Relaxed crystal structures

WSe6ICl6 (P-1), relaxed in r2SCAN+rVV10:
{"group": "P-1", "cell": {"a": 6.653, "b": 7.385, "c": 8.005, "alpha": 92.35, "beta": 98.06, "gamma": 95.82}, "sites": [["W", "1a", 0, 0, 0], ["Se", "2i", 0.3538, 0.7225, 0.6232], ["Se", "2i", 0.4364, 0.4823, 0.2272], ["Se", "2i", 0.4756, 0.2437, 0.621], ["I", "1g", 0, 0.5, 0.5], ["Cl", "2i", 0.0835, 0.0126, 0.2933], ["Cl", "2i", 0.1241, 0.7181, 0.9829], ["Cl", "2i", 0.3229, 0.1435, 0.9743]]}

WCl4 (C2/m), relaxed in r2SCAN+rVV10:
{"group": "I2/m", "cell": {"a": 8.111, "b": 6.435, "c": 8.814, "beta": 92.39}, "sites": [["W", "4g", 0, 0.204, 0], ["Cl", "8j", 0.2781, 0.2384, -0.0287], ["Cl", "4i", 0.0362, 0, 0.2211], ["Cl", "4i", 0.0299, 0.5, 0.1844]]}

CsWCl5 (C2/m), relaxed in r2SCAN+rVV10:
{"group": "C2/m", "cell": {"a": 11.4, "b": 4.903, "c": 7.29, "beta": 110.1}, "sites": [["W", "2a", 0, 0, 0], ["Cs", "2d", 0, 0.5, 0.5], ["Cl", "2b", 0, 0.5, 0], ["Cl", "4i", 0.1585, 0, 0.3107], ["Cl", "4i", 0.1507, 0, -0.152]]}

WCl3 (R-3), relaxed in r2SCAN+rVV10:
{"group": "R-3", "cell": {"a": 5.765, "c": 18.076}, "sites": [["W", "6c", 0, 0, 0.3334], ["Cl", "18f", 0.3279, 0.0002, 0.0814]]}

WMoCl6 (C2/c), relaxed in r2SCAN+rVV10:
{"group": "C2/c", "cell": {"a": 5.558, "b": 10.405, "c": 12.068, "beta": 90.26}, "sites": [["W", "4e", 0, 0.0181, 0.25], ["Mo", "4e", 0, 0.6546, 0.25], ["Cl", "8f", 0.1643, 0.1712, 0.378], ["Cl", "8f", 0.1692, 0.4999, 0.8777], ["Cl", "8f", 0.1711, 0.162, 0.8574]]}

W3Mo2Se6Cl6 (P31m), relaxed in r2SCAN+rVV10:
{"group": "P31m", "cell": {"a": 5.773, "c": 12.695}, "sites": [["Mo", "2b", "1/3", "2/3", 0], ["Cl", "3c", 0.3302, 0, 0.1165], ["Cl", "3c", 0.6699, 0, 0.8835], ["W", "3c", 0.3335, 0, 0.4994], ["Se", "1a", 0, 0, 0.3692], ["Se", "1a", 0, 0, 0.6296], ["Se", "2b", "1/3", "2/3", 0.3691], ["Se", "2b", "1/3", "2/3", 0.6296]]}

W3Mo2Se6Cl6 (P31m), relaxed in r2SCAN+rVV10:
{"group": "P31m", "cell": {"a": 5.857, "c": 12.619}, "sites": [["Mo", "2b", "1/3", "2/3", 0], ["Cl", "3c", 0.3385, 0, 0.1162], ["Cl", "3c", 0.6613, 0, 0.8837], ["W", "3c", 0.3333, 0, 0.4993], ["Se", "1a", 0, 0, 0.3696], ["Se", "1a", 0, 0, 0.6291], ["Se", "2b", "1/3", "2/3", 0.3697], ["Se", "2b", "1/3", "2/3", 0.6289]]}

W3Mo2Te6Cl6 (P31m), relaxed in r2SCAN+rVV10:
{"group": "P31m", "cell": {"a": 6.105, "c": 13.201}, "sites": [["Mo", "2b", "1/3", "2/3", 0], ["Cl", "3c", 0.3417, 0, 0.1069], ["Cl", "3c", 0.658, 0, 0.893], ["W", "3c", 0.3324, 0, 0.4985], ["Te", "1a", 0, 0, 0.3613], ["Te", "1a", 0, 0, 0.6356], ["Te", "2b", "1/3", "2/3", 0.3621], ["Te", "2b", "1/3", "2/3", 0.6349]]}

W2Mo3Te6Cl6 (Cm), relaxed in r2SCAN+rVV10:
{"group": "Cm", "cell": {"a": 6.108, "b": 10.579, "c": 13.195, "beta": 89.99}, "sites": [["Mo", "4b", 0, 0.3333, 0], ["Cl", "2a", 0.3419, 0, 0.1069], ["Cl", "4b", 0.829, 0.1709, 0.1069], ["Cl", "2a", 0.658, 0, 0.893], ["Cl", "4b", 0.171, 0.171, 0.893], ["Mo", "2a", 0.3326, 0, 0.4986], ["W", "4b", 0.8338, 0.1663, 0.4986], ["Te", "2a", 0.0004, 0, 0.3617], ["Te", "2a", 0.0004, 0, 0.6355], ["Te", "4b", -0.0001, 0.3335, 0.3623], ["Te", "4b", -0.0002, 0.3335, 0.6349]]}

Mg3W2Cl12 (P-31m), relaxed in r2SCAN+rVV10:
{"group": "P-31m", "cell": {"a": 6.134, "c": 11.716}, "sites": [["W", "2c", "1/3", "2/3", 0], ["Cl", "6k", 0.3408, 0, 0.1187], ["Mg", "1b", 0, 0, 0.5], ["Mg", "2d", "1/3", "2/3", 0.5], ["Cl", "6k", 0.3331, 0, 0.6193]]}

W2Mo3Te6Cl6 (P1), relaxed in r2SCAN+rVV10:
{"group": "P1", "cell": {"a": 6.088, "b": 6.088, "c": 13.209, "alpha": 90, "beta": 90.01, "gamma": 120}, "sites": [["Mo", "1a", 0.3333, 0.6667, 0], ["W", "1a", 0.6666, 0.3333, 0], ["Cl", "1a", 0.3411, 0.0021, 0.1066], ["Cl", "1a", -0.0022, 0.339, 0.1066], ["Cl", "1a", 0.661, 0.6588, 0.1066], ["Cl", "1a", 0.6607, 0.0021, 0.8933], ["Cl", "1a", -0.0022, 0.6587, 0.8933], ["Cl", "1a", 0.3412, 0.3392, 0.8933], ["W", "1a", 0.3327, -0.0001, 0.4987], ["Mo", "1a", 0, 0.3329, 0.4987], ["Mo", "1a", 0.667, 0.6671, 0.4987], ["Te", "1a", -0.0005, 0, 0.3618], ["Te", "1a", -0.0005, 0, 0.6356], ["Te", "1a", 0.3332, 0.6663, 0.3622], ["Te", "1a", 0.3332, 0.6663, 0.6352], ["Te", "1a", 0.6669, 0.3337, 0.3623], ["Te", "1a", 0.6669, 0.3336, 0.6351]]}

W3Mo2Te6Cl6 (Cm), relaxed in r2SCAN+rVV10:
{"group": "Cm", "cell": {"a": 6.105, "b": 10.574, "c": 13.342, "beta": 98.77}, "sites": [["Mo", "4b", 0, 0.3333, 0], ["Cl", "2a", 0.6947, 0, 0.1069], ["Cl", "4b", 0.2061, 0.1705, 0.1069], ["Cl", "2a", 0.305, 0, 0.8932], ["Cl", "4b", 0.7941, 0.1703, 0.8932], ["W", "2a", 0.1674, 0, 0.5021], ["W", "4b", 0.1672, 0.3333, 0.5019], ["Te", "2a", 0.4547, 0, 0.3651], ["Te", "4b", 0.4552, 0.3336, 0.3651], ["Te", "2a", 0.5466, 0, 0.6388], ["Te", "4b", 0.546, 0.3334, 0.6388]]}

Mg3W2Cl12 (P-31m), relaxed in r2SCAN+rVV10:
{"group": "P-31m", "cell": {"a": 6.272, "c": 11.572}, "sites": [["W", "2c", "1/3", "2/3", 0], ["Cl", "6k", 0.3509, 0, 0.1175], ["Mg", "1b", 0, 0, 0.5], ["Mg", "2d", "1/3", "2/3", 0.5], ["Cl", "6k", 0.3329, 0, 0.6183]]}

Mg3W2Cl12 (P-31m), relaxed in r2SCAN+U:
{"group": "P-31m", "cell": {"a": 6.282, "c": 12.218}, "sites": [["W", "2c", "1/3", "2/3", 0], ["Cl", "6k", 0.3483, 0, 0.1144], ["Mg", "1b", 0, 0, 0.5], ["Mg", "2d", "1/3", "2/3", 0.5], ["Cl", "6k", 0.3332, 0, 0.6122]]}
